Triclinic Cu2Hg2In2TeS5 from first principles

Cu2Hg2In2TeS5 was built from CuHgInTe3 (Cm; itself a constructed crystal) by replacing 83.3% of the Te by S in an ordered pattern.

r2SCAN: meta-GGA DFT (our DFT code), gave the structure
PBEsol: plane-wave DFT (our DFT code), relaxed for itself
MACE-MPA-0: machine-learned potential, relaxed for itself

Computing times, on virtual CPUs of a shared AMD EPYC server
Method | k-points | One run
r2SCAN (our DFT code) | 4×3×4 | 2.1 min on 1 CPU
PBEsol (our DFT code) | 4×3×4 | 76 s on 1 CPU
HSE06 (VASP) | 2×2×2 | not given
HSEsol (VASP) | 2×2×2 | not given
MACE-MPA-0 | n/a | under 1 s on 1 CPU
One run is the wall time to compute the 12-atom cell from scratch, at fixed geometry with those k-points, plus any analysis of its bands, orbitals and charges, which differs between methods.

The formation energy's elemental references include the S8 molecule.

data_Cu2Hg2In2TeS5
_symmetry_space_group_name_H-M 'P1'
_symmetry_Int_Tables_number 1
_cell_length_a 7.068
_cell_length_b 7.085
_cell_length_c 7.106
_cell_angle_alpha 100.05
_cell_angle_beta 99.77
_cell_angle_gamma 119.7
loop_
_atom_site_label
_atom_site_fract_x
_atom_site_fract_y
_atom_site_fract_z
Cu1 0.0126 0.0112 0.0407
Cu2 0.4598 0.4616 0.4823
In1 0.3322 0.6523 0.0089
In2 0.8261 0.1686 0.5037
S1 0.718 0.0324 0.1261
S2 0.2206 0.5253 0.6275
S3 0.3501 0.3567 0.1434
Te1 0.8424 0.8458 0.6553
S4 0.0496 0.724 0.1172
S5 0.5395 0.2274 0.614
Hg1 0.1672 0.8334 0.5036
Hg2 0.6527 0.3405 0.0023

Method | Formation energy (eV/atom) | Volume per atom (Å³) | Bulk modulus (GPa) | Shear modulus (GPa)
r2SCAN | −0.459 | 24.20 | n/a | n/a
PBEsol | −0.356 | 23.61 | 64 | 21
MACE-MPA-0 | −0.335 | 25.10 | 51 | 18

It has no band gap in r2SCAN.

At 0 K, r2SCAN finds no imaginary vibration at the zone centre. Its r2SCAN energy of mixing from CuHgInTe3 and CuHgInS3 in the Cm structure is +16 meV/atom.